Relaxed point defects in Nb9VO25 (I-4)

Each is one defect in a periodic cell, named by the atoms that it adds and removes. Nearby atoms may have rearranged, and its site needn't be the most stable one. Unless it was free, the lattice is the bulk crystal's, which may come from another functional.

Nb in place of one O atom (Nb28O74V3, charge +3), loosely relaxed in r2SCAN:
105
Lattice="0 0 -11.4544 7.895 -7.895 -5.7272 -7.895 -7.895 -5.7272" pbc="T T T"
O -0.216 -11.385 -19.201
O 0.792 -13.962 -19.063
Nb 1.704 -12.378 -19.06
O -2.839 -12.437 -18.984
Nb -2.073 -10.792 -18.98
O 4.406 -10.73 -17.294
O 0.856 -8.996 -17.305
O 1.728 -11.797 -17.201
Nb 2.733 -9.787 -17.165
O 3.495 -8.113 -17.151
Nb 7.839 -7.912 -17.165
O -2.244 -10.205 -17.149
Nb -4.472 -9.505 -17.133
O -6.11 -8.759 -17.129
O 0.715 -13.931 -15.269
Nb 1.615 -12.352 -15.281
O -2.741 -12.278 -15.263
O -0.136 -11.266 -15.261
O 2.471 -10.228 -15.272
O -1.182 -8.596 -15.28
O -7.838 -7.849 -15.265
O 3.93 -6.113 -15.291
O -2.352 -5.657 -15.285
Nb -1.796 -10.553 -15.242
O -3.935 -9.658 -15.245
O 1.162 -7.052 -15.215
V -0.004 -7.879 -14.279
O -4.447 -5.088 -13.507
O 1.798 -11.836 -13.358
O -2.221 -10.182 -13.36
Nb -4.453 -9.484 -13.361
O 0.766 -9.112 -13.373
O -6.076 -8.706 -13.394
O 3.365 -8.083 -13.364
Nb 4.341 -6.389 -13.37
O 2.294 -5.44 -13.373
O -1.751 -4.003 -13.382
O 4.419 -10.647 -13.278
Nb 2.675 -9.788 -13.323
Nb 7.846 -7.901 -13.333
O -3.491 -7.697 -13.309
O 6.019 -7.136 -13.335
Nb -2.689 -6.066 -13.341
O -0.811 -6.755 -13.242
O 0.849 -14.001 -11.476
O -2.855 -12.38 -11.523
Nb 1.712 -12.404 -11.493
Nb -2.028 -10.746 -11.494
O 3.903 -6.131 -11.46
O -2.56 -5.544 -11.466
Nb 1.845 -5.063 -11.502
O 0.159 -4.395 -11.474
Nb -1.696 -3.465 -11.453
O 2.867 -3.44 -11.491
O -0.171 -11.464 -11.435
O 2.384 -10.17 -11.402
O -3.858 -9.633 -11.43
O -7.758 -7.911 -11.438
O -0.89 -1.804 -11.448
O 1.311 -7.049 -11.161
O -0.694 -8.87 -10.803
V 0.277 -7.653 -9.982
O 4.459 -10.826 -9.585
Nb -0.128 -10.436 -9.635
Nb 4.426 -6.123 -9.566
O 2.385 -5.257 -9.556
O -4.519 -5.125 -9.61
O 1.598 -11.679 -9.549
O -2.29 -10.552 -9.494
Nb 2.95 -9.738 -9.517
Nb -4.492 -9.524 -9.531
O -6.081 -8.711 -9.542
O 3.499 -8.028 -9.539
Nb 7.792 -7.881 -9.52
O -3.405 -7.775 -9.52
O 6.036 -7.062 -9.542
O -0.879 -6.46 -9.547
Nb -2.818 -6.051 -9.526
O -1.863 -3.916 -9.55
O 1.164 -7.176 -8.077
O -0.868 -8.897 -8.042
O 2.434 -10.184 -7.671
O 3.882 -6.125 -7.661
Nb 1.851 -5.047 -7.68
O 0.141 -4.449 -7.69
O -3.898 -9.675 -7.62
O -7.749 -7.921 -7.636
O -2.626 -5.515 -7.635
Nb -1.707 -3.451 -7.636
O -0.812 -1.837 -7.631
O 2.801 -3.418 -7.522
V 0.072 -7.949 -6.939
O -0.838 -6.802 -6.062
O 6.066 -7.039 -5.8
Nb 4.369 -6.344 -5.772
O 2.235 -5.555 -5.783
O -3.502 -7.712 -5.748
Nb -2.703 -6.079 -5.719
O -1.733 -4.021 -5.733
O -4.419 -5.085 -5.604
Nb 1.875 -5.149 -3.872
O 0.215 -4.401 -3.851
O 2.845 -3.47 -3.852
Nb -1.58 -3.512 -3.824
O -0.871 -1.815 -3.815

Nb in place of one O atom (Nb28O74V3, charge +5), loosely relaxed in r2SCAN:
105
Lattice="0 0 -11.4544 7.895 -7.895 -5.7272 -7.895 -7.895 -5.7272" pbc="T T T"
O -0.313 -11.456 -19.255
O 0.782 -13.968 -19.069
Nb 1.739 -12.43 -19.062
O -2.932 -12.435 -18.996
Nb -2.137 -10.836 -18.966
O 4.378 -10.761 -17.41
O 0.883 -8.946 -17.253
O 1.712 -11.814 -17.216
O -2.269 -10.251 -17.153
Nb 2.729 -9.866 -17.178
O 3.496 -8.174 -17.199
Nb 7.811 -7.893 -17.173
Nb -4.488 -9.466 -17.131
O -6.113 -8.71 -17.135
O 0.72 -13.945 -15.264
Nb 1.6 -12.374 -15.276
O -0.127 -11.251 -15.309
Nb -1.773 -10.529 -15.262
O 2.495 -10.248 -15.284
O -1.2 -8.602 -15.26
O -7.837 -7.84 -15.273
O 3.917 -6.145 -15.307
O -2.343 -5.678 -15.293
O -2.738 -12.252 -15.237
O -3.944 -9.638 -15.243
O 1.164 -7.04 -15.201
V 0.014 -7.88 -14.275
O -4.436 -5.132 -13.524
Nb -4.465 -9.439 -13.372
O 0.767 -9.124 -13.383
O -6.084 -8.678 -13.387
O 6.005 -7.112 -13.354
Nb 4.307 -6.429 -13.378
O 2.29 -5.425 -13.38
O -1.724 -4.031 -13.388
O 1.71 -11.819 -13.341
O 4.395 -10.684 -13.263
O -2.226 -10.252 -13.346
Nb 2.681 -9.82 -13.32
O 3.345 -8.101 -13.334
Nb 7.818 -7.904 -13.341
O -3.449 -7.717 -13.273
Nb -2.641 -6.082 -13.337
O -0.784 -6.762 -13.219
O -2.908 -12.408 -11.563
O 0.766 -13.946 -11.492
Nb 1.717 -12.411 -11.49
Nb -2.101 -10.827 -11.53
O 3.905 -6.108 -11.464
O -2.568 -5.537 -11.469
Nb 1.855 -5.021 -11.516
O 0.156 -4.363 -11.475
Nb -1.678 -3.463 -11.463
O 2.873 -3.404 -11.509
O 2.366 -10.175 -11.38
O -3.818 -9.651 -11.424
O -7.785 -7.892 -11.446
O -0.936 -1.781 -11.448
O -0.261 -11.377 -11.188
O 1.346 -7.001 -11.17
O -0.521 -8.881 -10.685
V 0.371 -7.565 -9.927
O -6.09 -8.724 -9.567
O -0.868 -6.447 -9.573
Nb 4.435 -6.09 -9.578
O 2.384 -5.218 -9.558
O -4.527 -5.112 -9.593
O -1.899 -3.895 -9.566
O 1.613 -11.689 -9.546
O 4.476 -10.863 -9.541
O -2.147 -10.496 -9.525
Nb 0.056 -10.34 -9.464
Nb 3.024 -9.73 -9.534
Nb -4.49 -9.497 -9.54
O 3.528 -8.011 -9.542
Nb 7.77 -7.896 -9.525
O -3.404 -7.765 -9.534
O 6.04 -7.034 -9.54
Nb -2.825 -6.04 -9.537
O 1.174 -7.168 -8.082
O -0.814 -8.979 -7.973
O 2.268 -10.172 -7.735
O 3.858 -6.121 -7.669
Nb 1.864 -5 -7.684
O 0.129 -4.445 -7.703
O -3.877 -9.68 -7.646
O -7.752 -7.921 -7.639
O -2.615 -5.525 -7.644
Nb -1.695 -3.462 -7.641
O -0.838 -1.832 -7.636
O 2.793 -3.383 -7.487
V 0.106 -7.946 -6.912
O -0.823 -6.805 -6.064
O -3.462 -7.727 -5.782
O 6.043 -7.028 -5.814
Nb 4.308 -6.44 -5.794
O 2.227 -5.571 -5.792
Nb -2.686 -6.082 -5.727
O -1.753 -4.03 -5.738
O -4.454 -5.131 -5.606
Nb 1.907 -5.125 -3.883
O 0.24 -4.386 -3.879
O 2.898 -3.471 -3.87
Nb -1.546 -3.534 -3.826
O -0.887 -1.818 -3.822

Nb in place of one O atom (Nb28O74V3, charge +7), loosely relaxed in r2SCAN:
105
Lattice="0 0 -11.4544 7.895 -7.895 -5.7272 -7.895 -7.895 -5.7272" pbc="T T T"
O -0.028 -15.677 -20.935
O -0.365 -11.481 -19.28
O 0.812 -14.002 -19.079
O -2.95 -12.409 -19.093
Nb 1.726 -12.448 -19.111
Nb -2.244 -10.781 -18.906
O 4.396 -10.736 -17.325
O 0.772 -9.089 -17.288
O 1.713 -11.879 -17.245
Nb 2.705 -9.937 -17.217
O 3.289 -8.177 -17.24
O -2.302 -10.287 -17.119
Nb -4.518 -9.347 -17.087
O -6.134 -8.595 -17.037
Nb 7.771 -7.805 -17.029
O 0.705 -13.969 -15.265
Nb 1.614 -12.423 -15.302
O -0.167 -11.378 -15.309
O 2.414 -10.296 -15.315
O -1.151 -8.702 -15.275
O 3.915 -6.188 -15.323
O -2.396 -5.636 -15.32
O -2.843 -12.279 -15.241
Nb -1.782 -10.612 -15.244
O -3.937 -9.545 -15.248
O 1.18 -7.04 -15.215
V 0.026 -7.902 -14.311
O -4.442 -5.097 -13.605
O 1.683 -11.854 -13.38
O 4.368 -10.769 -13.448
O -2.262 -10.254 -13.366
Nb 2.67 -9.836 -13.382
Nb -4.497 -9.391 -13.397
O 0.791 -9.103 -13.351
O -6.159 -8.744 -13.385
Nb 4.305 -6.434 -13.371
Nb -2.662 -6.058 -13.358
O 2.35 -5.364 -13.423
O -1.774 -4.004 -13.413
O 3.404 -8.14 -13.348
O 6.019 -7.03 -13.263
O -0.841 -6.78 -13.32
Nb 7.786 -7.905 -13.193
O -3.516 -7.684 -13.237
O -2.786 -12.587 -11.606
Nb -2.224 -10.917 -11.603
Nb 1.897 -4.909 -11.606
O 0.19 -4.296 -11.628
Nb 1.696 -12.389 -11.521
O 2.52 -10.315 -11.461
O -3.883 -9.73 -11.461
O 1.245 -6.911 -11.466
O 3.874 -6.056 -11.46
O -2.52 -5.542 -11.49
Nb -1.634 -3.424 -11.48
O 0.521 -13.789 -11.442
O -7.811 -7.886 -11.375
O 2.906 -3.342 -11.428
O -0.879 -1.773 -11.414
O -0.306 -11.007 -11.269
O 0.936 -8.895 -9.787
V 0.895 -7.068 -9.837
O -0.695 -6.625 -9.687
O 1.487 -11.644 -9.585
O -2.157 -10.425 -9.599
Nb 2.984 -9.754 -9.59
Nb -4.492 -9.458 -9.553
O -6.05 -8.617 -9.558
O 3.325 -7.96 -9.624
O -3.285 -7.81 -9.616
Nb 4.444 -6.172 -9.569
Nb -2.784 -6.049 -9.585
O 2.025 -5.486 -9.59
O -4.499 -5.222 -9.595
O -1.764 -3.992 -9.6
O 4.575 -10.618 -9.546
O 5.999 -7.124 -9.483
Nb -0.163 -10.379 -9.398
Nb 7.793 -7.924 -9.374
O -0.958 -9.006 -7.935
O 2.336 -10.228 -7.755
O 1.179 -7.099 -7.8
O 3.8 -6.135 -7.706
O -2.509 -5.583 -7.691
Nb -1.722 -3.449 -7.68
O 2.87 -3.413 -7.676
O -3.929 -9.67 -7.644
O -7.712 -7.887 -7.566
Nb 1.85 -4.963 -7.603
O 0.14 -4.376 -7.579
O -0.925 -1.795 -7.639
V 0.018 -7.993 -6.844
O -3.436 -7.723 -5.857
O 5.918 -7.238 -5.858
O -0.849 -6.848 -5.929
Nb 4.238 -6.538 -5.804
Nb -2.677 -6.054 -5.754
O 2.287 -5.478 -5.77
O -1.853 -4.006 -5.758
O -4.545 -5.246 -5.643
Nb 1.917 -5.108 -3.88
O 0.22 -4.442 -3.919
O 2.869 -3.422 -3.881
Nb -1.518 -3.539 -3.844
O -0.733 -1.877 -3.796

Nb in place of one O atom (Nb28O74V3, charge +6, atomic moments summing to 0.9 μB), loosely relaxed in r2SCAN:
105
Lattice="0 0 -11.4544 7.895 -7.895 -5.7272 -7.895 -7.895 -5.7272" pbc="T T T"
O -0.019 -15.682 -20.939
O -0.292 -11.499 -19.182
O 0.84 -14.026 -19.07
O -2.918 -12.421 -19.138
Nb 1.712 -12.444 -19.093
Nb -2.196 -10.78 -18.973
O 4.406 -10.71 -17.292
O 0.769 -9.099 -17.289
O 1.752 -11.886 -17.224
O -2.309 -10.253 -17.152
Nb 2.696 -9.919 -17.202
O 3.284 -8.161 -17.231
Nb -4.511 -9.391 -17.121
O -6.131 -8.627 -17.056
Nb 7.793 -7.813 -17.033
O 0.7 -13.96 -15.264
Nb 1.607 -12.408 -15.283
O -0.172 -11.367 -15.348
Nb -1.795 -10.601 -15.299
O 2.409 -10.286 -15.3
O -3.927 -9.554 -15.266
O -1.159 -8.686 -15.262
O 3.92 -6.187 -15.333
O -2.399 -5.629 -15.318
O -2.835 -12.285 -15.247
O 1.17 -7.042 -15.214
V 0.013 -7.891 -14.295
O -4.437 -5.077 -13.606
O 1.664 -11.838 -13.367
O 4.364 -10.761 -13.439
O -2.267 -10.266 -13.391
Nb 2.664 -9.812 -13.369
Nb -4.479 -9.405 -13.414
O -6.151 -8.768 -13.396
O 3.402 -8.123 -13.363
Nb 4.331 -6.413 -13.378
Nb -2.683 -6.046 -13.36
O 2.355 -5.364 -13.43
O -1.779 -3.994 -13.409
O 0.781 -9.097 -13.344
O -3.522 -7.679 -13.264
O 6.031 -7.053 -13.268
O -0.848 -6.765 -13.306
Nb 7.805 -7.921 -13.198
O -2.767 -12.584 -11.611
Nb -2.193 -10.91 -11.614
Nb 1.878 -4.944 -11.609
O 0.179 -4.316 -11.626
Nb 1.667 -12.361 -11.5
O 2.513 -10.294 -11.455
O -3.879 -9.72 -11.485
O 1.271 -6.926 -11.461
O 3.892 -6.064 -11.468
O -2.545 -5.533 -11.487
Nb -1.643 -3.422 -11.478
O 0.525 -13.795 -11.437
O -7.802 -7.899 -11.379
O 2.897 -3.374 -11.4
O -0.861 -1.782 -11.419
O -0.292 -11.029 -11.269
V 0.883 -7.092 -9.827
O 0.944 -8.907 -9.744
O -0.71 -6.63 -9.705
O 1.494 -11.642 -9.562
O 4.563 -10.637 -9.558
O -2.232 -10.44 -9.621
Nb 2.97 -9.758 -9.574
Nb -4.485 -9.473 -9.563
O -6.044 -8.62 -9.567
O 3.348 -7.973 -9.609
O -3.292 -7.809 -9.622
Nb 4.446 -6.172 -9.575
Nb -2.791 -6.049 -9.583
O 2.033 -5.5 -9.589
O -4.507 -5.223 -9.567
O -1.766 -3.994 -9.595
O 6.009 -7.119 -9.491
Nb -0.202 -10.375 -9.351
Nb 7.803 -7.921 -9.379
O -0.968 -8.949 -7.932
O 1.164 -7.084 -7.797
O 2.375 -10.229 -7.729
O 3.808 -6.137 -7.707
O -2.512 -5.585 -7.686
Nb -1.731 -3.453 -7.678
O 2.872 -3.423 -7.694
O -3.958 -9.673 -7.647
O -7.704 -7.885 -7.572
Nb 1.848 -4.968 -7.613
O 0.14 -4.373 -7.58
O -0.921 -1.803 -7.645
V 0.009 -7.977 -6.826
O 5.926 -7.257 -5.861
O -0.864 -6.836 -5.911
O -3.468 -7.709 -5.836
Nb 4.256 -6.529 -5.808
O 2.289 -5.48 -5.776
O -1.849 -4 -5.757
Nb -2.707 -6.051 -5.749
O -4.558 -5.207 -5.638
Nb 1.91 -5.118 -3.888
O 0.215 -4.443 -3.914
O 2.851 -3.425 -3.903
Nb -1.527 -3.535 -3.845
O -0.741 -1.872 -3.795

V in place of one O atom (Nb27O74V4, charge +1), loosely relaxed in r2SCAN:
105
Lattice="0 0 -11.4544 7.895 -7.895 -5.7272 -7.895 -7.895 -5.7272" pbc="T T T"
O -0.171 -11.404 -19.176
Nb 1.715 -12.361 -19.058
O 0.832 -13.974 -19.048
O -2.875 -12.314 -18.861
O 1.741 -11.811 -17.169
O 4.39 -10.748 -17.191
O -2.314 -10.392 -17.21
Nb -4.419 -9.443 -17.221
O 0.813 -9.067 -17.194
O -6.198 -8.932 -17.197
V -3.489 -12.019 -17.125
Nb 2.757 -9.723 -17.134
O 3.493 -8.062 -17.129
O -2.874 -12.302 -15.372
O 0.824 -13.97 -15.279
Nb 1.717 -12.361 -15.268
Nb -1.748 -10.552 -15.265
O 2.456 -10.219 -15.253
O -3.968 -9.734 -15.302
O 7.817 -7.83 -15.279
O 3.938 -6.059 -15.278
O -2.47 -5.579 -15.258
O -0.168 -11.396 -15.244
O -1.183 -8.668 -15.245
O 1.248 -7.075 -15.193
V 0.033 -7.875 -14.291
O 6.054 -7.058 -13.482
Nb 4.399 -6.373 -13.457
O 1.803 -11.819 -13.355
O 4.449 -10.643 -13.392
O -2.31 -10.399 -13.385
Nb -4.416 -9.594 -13.381
O 0.8 -9.091 -13.37
Nb -7.833 -7.917 -13.385
O -3.427 -7.75 -13.397
O -0.767 -6.672 -13.365
O 2.309 -5.294 -13.376
O -4.424 -5.123 -13.353
O -1.771 -3.976 -13.354
Nb 2.726 -9.787 -13.317
O -6.051 -8.701 -13.335
O 3.406 -8.049 -13.294
Nb -2.708 -6.089 -13.324
O 0.908 -14.043 -11.463
O -2.84 -12.307 -11.473
O -0.155 -11.428 -11.487
Nb -1.804 -10.67 -11.504
O -3.87 -9.641 -11.472
O 7.662 -7.805 -11.479
O 3.915 -6.067 -11.474
Nb 1.765 -5.188 -11.51
O 0.237 -4.197 -11.453
Nb -0.012 -0.051 -11.483
Nb 1.686 -12.388 -11.44
O 2.475 -10.241 -11.442
O -1.192 -8.726 -11.41
O 1.234 -7.09 -11.412
O -2.452 -5.606 -11.439
Nb -1.694 -3.46 -11.441
O -0.988 -1.761 -11.429
V 0.008 -7.915 -10.501
O -6.065 -8.686 -9.669
O -2.33 -10.45 -9.559
Nb -4.437 -9.578 -9.597
O 0.788 -9.13 -9.569
Nb -7.859 -7.905 -9.589
O -0.777 -6.704 -9.57
O 2.32 -5.314 -9.566
O -4.428 -5.139 -9.566
O 1.8 -11.844 -9.539
O 4.428 -10.68 -9.537
Nb 2.703 -9.786 -9.502
O 3.422 -8.081 -9.539
O -3.427 -7.761 -9.47
O 6.055 -7.032 -9.498
Nb 4.386 -6.361 -9.502
Nb -2.707 -6.095 -9.501
O -1.784 -3.985 -9.537
Nb -1.755 -10.564 -7.736
O 7.815 -7.868 -7.667
Nb 1.81 -5.138 -7.679
O 2.45 -10.217 -7.615
O -3.985 -9.726 -7.65
O -1.191 -8.704 -7.609
O 1.223 -7.09 -7.629
O 3.906 -6.105 -7.645
O -2.462 -5.577 -7.626
O 0.15 -4.419 -7.65
Nb -1.667 -3.449 -7.633
O 2.794 -3.443 -7.581
O -0.794 -1.83 -7.634
V 0.036 -7.87 -6.677
O 6.088 -6.991 -5.766
O -0.758 -6.675 -5.757
Nb 4.45 -6.206 -5.755
O -4.42 -5.136 -5.753
O -3.377 -7.754 -5.703
Nb -2.708 -6.036 -5.686
O 2.297 -5.423 -5.741
O -1.803 -3.97 -5.724
Nb 1.799 -5.128 -3.873
O 0.135 -4.422 -3.864
O 2.771 -3.427 -3.868
Nb -1.685 -3.443 -3.8
O -0.817 -1.822 -3.825

V in place of one O atom (Nb27O74V4, charge +3), loosely relaxed in r2SCAN:
105
Lattice="0 0 -11.4544 7.895 -7.895 -5.7272 -7.895 -7.895 -5.7272" pbc="T T T"
O -0.16 -11.229 -19.374
O 0.704 -13.902 -19.079
Nb 1.686 -12.353 -19.103
O -2.736 -12.425 -19.035
Nb -2.007 -10.728 -19.017
O 4.407 -10.718 -17.294
O 0.846 -8.999 -17.297
O 1.695 -11.799 -17.229
Nb 2.722 -9.795 -17.181
O -2.277 -10.315 -17.14
Nb -4.454 -9.515 -17.142
O -6.066 -8.71 -17.135
O 3.483 -8.12 -17.136
Nb 7.861 -7.892 -17.104
O 0.713 -13.938 -15.256
Nb 1.604 -12.352 -15.296
O -0.151 -11.291 -15.263
O 2.454 -10.234 -15.289
O -1.172 -8.634 -15.297
O 3.931 -6.113 -15.296
O -2.357 -5.642 -15.285
O -2.754 -12.315 -15.199
Nb -1.818 -10.588 -15.23
O -3.935 -9.665 -15.239
O -7.813 -7.856 -15.246
O 1.163 -7.055 -15.18
V -0.019 -7.9 -14.277
O -4.484 -5.097 -13.563
O 1.795 -11.84 -13.376
Nb 2.691 -9.757 -13.351
Nb -4.442 -9.469 -13.358
O 0.757 -9.126 -13.369
O -6.069 -8.686 -13.375
O 3.369 -8.056 -13.369
Nb 4.371 -6.339 -13.371
O 2.314 -5.413 -13.375
O -1.762 -3.997 -13.387
O 4.422 -10.646 -13.325
O -2.225 -10.181 -13.346
Nb 7.855 -7.885 -13.273
O -3.509 -7.687 -13.306
O 6.007 -7.168 -13.336
Nb -2.705 -6.05 -13.342
O -0.851 -6.79 -13.242
O 0.836 -13.986 -11.505
O -2.84 -12.397 -11.514
Nb 1.748 -12.404 -11.518
Nb -2.002 -10.773 -11.482
O 3.92 -6.103 -11.463
O -2.598 -5.527 -11.48
Nb 1.84 -5.073 -11.507
O 0.146 -4.422 -11.494
Nb -1.687 -3.45 -11.457
O 2.83 -3.432 -11.461
O -0.157 -11.453 -11.398
O 2.419 -10.184 -11.445
O -3.843 -9.648 -11.434
O -7.751 -7.892 -11.419
O -0.859 -1.807 -11.437
O 1.306 -7.058 -11.174
O -0.586 -8.957 -10.649
V 0.315 -7.633 -9.937
V -0.117 -10.514 -9.737
O 1.592 -11.658 -9.597
O 4.458 -10.811 -9.583
O -6.076 -8.725 -9.552
O 3.441 -8.042 -9.564
O -0.889 -6.462 -9.643
Nb 4.414 -6.164 -9.558
O 2.369 -5.286 -9.552
O -4.525 -5.116 -9.626
O -1.859 -3.921 -9.56
O -2.217 -10.491 -9.515
Nb 2.917 -9.771 -9.544
Nb -4.484 -9.537 -9.539
Nb 7.8 -7.89 -9.459
O -3.422 -7.769 -9.532
O 6.023 -7.098 -9.522
Nb -2.831 -6.049 -9.532
O 1.078 -7.232 -8.114
O 2.446 -10.193 -7.68
O -1.147 -8.737 -7.734
O 3.857 -6.159 -7.652
Nb 1.855 -5.038 -7.68
O 0.138 -4.456 -7.708
O -3.898 -9.707 -7.631
O -7.744 -7.961 -7.618
O -2.597 -5.542 -7.643
Nb -1.697 -3.439 -7.649
O -0.803 -1.828 -7.631
O 2.786 -3.415 -7.515
V 0.019 -7.904 -6.853
O -0.744 -6.662 -5.943
O 6.068 -7.062 -5.798
Nb 4.368 -6.368 -5.769
O 2.228 -5.574 -5.785
O -3.417 -7.747 -5.748
Nb -2.66 -6.092 -5.719
O -1.75 -3.999 -5.745
O -4.407 -5.116 -5.601
Nb 1.874 -5.158 -3.878
O 0.215 -4.403 -3.852
O 2.856 -3.482 -3.874
Nb -1.578 -3.51 -3.835
O -0.859 -1.82 -3.84

V in place of one O atom (Nb27O74V4, charge +5, atomic moments summing to 1.9 μB), loosely relaxed in r2SCAN:
105
Lattice="0 0 -11.4544 7.895 -7.895 -5.7272 -7.895 -7.895 -5.7272" pbc="T T T"
O 0.052 -15.733 -20.962
O -0.237 -11.311 -19.341
O -2.834 -12.368 -19.181
O 0.705 -13.954 -19.077
Nb 1.675 -12.425 -19.096
Nb -2.08 -10.709 -19.01
O 4.382 -10.678 -17.263
O 0.774 -9.105 -17.283
O 1.742 -11.882 -17.23
O -2.324 -10.426 -17.157
Nb 2.626 -9.891 -17.189
Nb -4.469 -9.395 -17.154
O -6.065 -8.573 -17.155
O 3.304 -8.161 -17.171
Nb 7.804 -7.871 -17.054
O 0.646 -13.947 -15.264
Nb 1.758 -12.468 -15.287
O -0.142 -11.37 -15.325
Nb -1.741 -10.616 -15.283
O 2.41 -10.305 -15.289
O -3.934 -9.58 -15.276
O -1.151 -8.702 -15.287
O 3.903 -6.161 -15.318
O -2.444 -5.585 -15.302
O -2.776 -12.365 -15.19
O 1.195 -7.058 -15.17
V 0.007 -7.883 -14.295
O -4.504 -5.141 -13.596
O 1.715 -11.844 -13.384
O 4.354 -10.72 -13.422
O -2.25 -10.293 -13.379
Nb 2.647 -9.769 -13.363
Nb -4.467 -9.429 -13.419
O -6.113 -8.716 -13.389
O 3.394 -8.087 -13.353
Nb 4.343 -6.349 -13.375
Nb -2.708 -6.04 -13.359
O 2.36 -5.327 -13.412
O -1.84 -3.952 -13.418
O 0.756 -9.099 -13.326
O -3.482 -7.704 -13.265
O 6.015 -7.067 -13.301
O -0.855 -6.742 -13.331
Nb 7.803 -7.93 -13.223
O -2.875 -12.527 -11.559
Nb 1.691 -12.418 -11.554
Nb -2.177 -10.901 -11.586
Nb 1.833 -4.93 -11.588
O 0.128 -4.344 -11.63
O 0.59 -13.877 -11.508
O 2.48 -10.284 -11.461
O -3.873 -9.717 -11.468
O 1.268 -6.956 -11.454
O 3.892 -6.043 -11.473
O -2.564 -5.517 -11.496
Nb -1.72 -3.422 -11.478
O -0.264 -11.232 -11.35
O -7.802 -7.934 -11.407
O 2.82 -3.343 -11.401
O -0.857 -1.806 -11.409
V 1.056 -7.233 -9.82
O 0.656 -9.06 -9.706
O -0.718 -6.67 -9.693
O 1.546 -11.686 -9.607
V -0.085 -10.579 -9.613
O -2.031 -10.355 -9.632
O 4.607 -10.428 -9.568
Nb 2.917 -9.809 -9.569
Nb -4.495 -9.41 -9.564
O 3.046 -7.945 -9.61
O -3.31 -7.818 -9.619
Nb -2.501 -6.153 -9.579
Nb 4.396 -6.169 -9.57
O 2.091 -5.441 -9.591
O -4.47 -5.286 -9.562
O -1.784 -3.983 -9.586
O -6.058 -8.578 -9.545
O 5.879 -7.269 -9.534
Nb 7.76 -7.849 -9.411
O 1.115 -7.059 -7.805
O 2.422 -10.258 -7.72
O -3.915 -9.694 -7.673
O 3.796 -6.182 -7.687
O -2.482 -5.575 -7.665
Nb -1.767 -3.445 -7.678
O 2.859 -3.429 -7.657
O -0.932 -1.795 -7.675
O -1.209 -8.719 -7.608
O -7.805 -7.963 -7.602
Nb 1.815 -4.982 -7.62
O 0.135 -4.331 -7.576
V -0.029 -7.899 -6.741
O -3.359 -7.746 -5.801
O 5.953 -7.197 -5.819
O -0.773 -6.684 -5.78
Nb 4.256 -6.522 -5.798
O 2.262 -5.492 -5.768
Nb -2.667 -6.05 -5.738
O -4.525 -5.238 -5.668
O -1.866 -3.959 -5.741
Nb 1.925 -5.08 -3.879
O 0.191 -4.481 -3.863
O 2.828 -3.403 -3.91
Nb -1.501 -3.499 -3.847
O -0.653 -1.89 -3.85

V in place of one O atom (Nb27O74V4, charge +7), loosely relaxed in r2SCAN:
105
Lattice="0 0 -11.4544 7.895 -7.895 -5.7272 -7.895 -7.895 -5.7272" pbc="T T T"
O 0.034 -15.731 -20.956
O -0.24 -11.245 -19.448
O -2.791 -12.354 -19.232
O 0.678 -13.907 -19.115
Nb 1.725 -12.426 -19.116
Nb -2.143 -10.673 -18.972
O 0.815 -9.099 -17.278
O 1.709 -11.894 -17.237
O 4.382 -10.776 -17.244
Nb 2.679 -9.927 -17.195
O 3.376 -8.201 -17.207
O -2.349 -10.446 -17.143
Nb -4.505 -9.376 -17.125
O -6.084 -8.554 -17.129
Nb 7.781 -7.828 -17.052
Nb 1.632 -12.444 -15.293
O -0.165 -11.394 -15.332
Nb -1.776 -10.641 -15.275
O 2.404 -10.301 -15.297
O -3.944 -9.576 -15.267
O -1.143 -8.743 -15.306
O 3.899 -6.159 -15.324
O -2.429 -5.605 -15.297
O 0.652 -13.96 -15.245
O -2.823 -12.348 -15.186
O 1.209 -7.062 -15.185
V 0.028 -7.925 -14.323
O -4.485 -5.184 -13.593
O 1.699 -11.853 -13.392
O 4.363 -10.757 -13.437
O -2.234 -10.279 -13.381
Nb 2.69 -9.782 -13.38
Nb -4.493 -9.399 -13.418
O -6.124 -8.68 -13.372
O 3.411 -8.087 -13.364
Nb 4.332 -6.346 -13.384
O 2.358 -5.329 -13.42
O -1.836 -3.983 -13.408
O 0.773 -9.116 -13.344
O 6.001 -7.054 -13.29
O -0.833 -6.791 -13.34
Nb -2.655 -6.07 -13.348
Nb 7.789 -7.879 -13.221
O -3.463 -7.723 -13.244
Nb 1.751 -12.42 -11.552
Nb -2.203 -10.88 -11.615
Nb 1.847 -4.937 -11.597
O 0.134 -4.365 -11.645
O 0.61 -13.844 -11.473
O -2.865 -12.507 -11.542
O 2.499 -10.289 -11.468
O -3.85 -9.722 -11.451
O 3.882 -6.014 -11.475
O -2.527 -5.563 -11.479
Nb -1.673 -3.426 -11.465
O -7.805 -7.869 -11.399
O 1.263 -6.977 -11.431
O 2.807 -3.337 -11.412
O -0.88 -1.782 -11.416
O -0.249 -11.163 -11.288
V 0.899 -7.16 -9.806
O -1.895 -10.263 -9.655
O 0.718 -9.061 -9.673
O -0.684 -6.664 -9.711
O 1.529 -11.656 -9.619
V -0.104 -10.544 -9.616
O 4.609 -10.452 -9.578
Nb 2.934 -9.78 -9.578
Nb -4.538 -9.437 -9.57
O -6.074 -8.574 -9.559
O 3.074 -7.935 -9.611
O -3.288 -7.826 -9.606
Nb 4.382 -6.191 -9.569
Nb -2.76 -6.072 -9.563
O 2.004 -5.497 -9.588
O -4.498 -5.266 -9.571
O -1.759 -4.014 -9.578
O 5.881 -7.247 -9.524
Nb 7.728 -7.911 -9.408
O 1.129 -7.077 -7.808
O 2.444 -10.286 -7.726
O -3.904 -9.699 -7.686
O 3.787 -6.151 -7.688
O -2.464 -5.611 -7.674
Nb -1.725 -3.435 -7.669
O 2.857 -3.41 -7.654
O -1.187 -8.756 -7.594
O -7.791 -7.928 -7.598
Nb 1.829 -4.971 -7.602
O 0.136 -4.353 -7.559
O -0.921 -1.781 -7.645
V 0 -7.921 -6.734
O -3.352 -7.77 -5.821
O 5.963 -7.127 -5.819
O -0.743 -6.703 -5.767
Nb 4.24 -6.525 -5.793
O 2.263 -5.498 -5.765
Nb -2.622 -6.085 -5.736
O -4.486 -5.252 -5.669
O -1.863 -3.989 -5.746
Nb 1.895 -5.102 -3.878
O 0.19 -4.465 -3.869
O 2.836 -3.401 -3.906
Nb -1.539 -3.527 -3.841
O -0.675 -1.904 -3.841
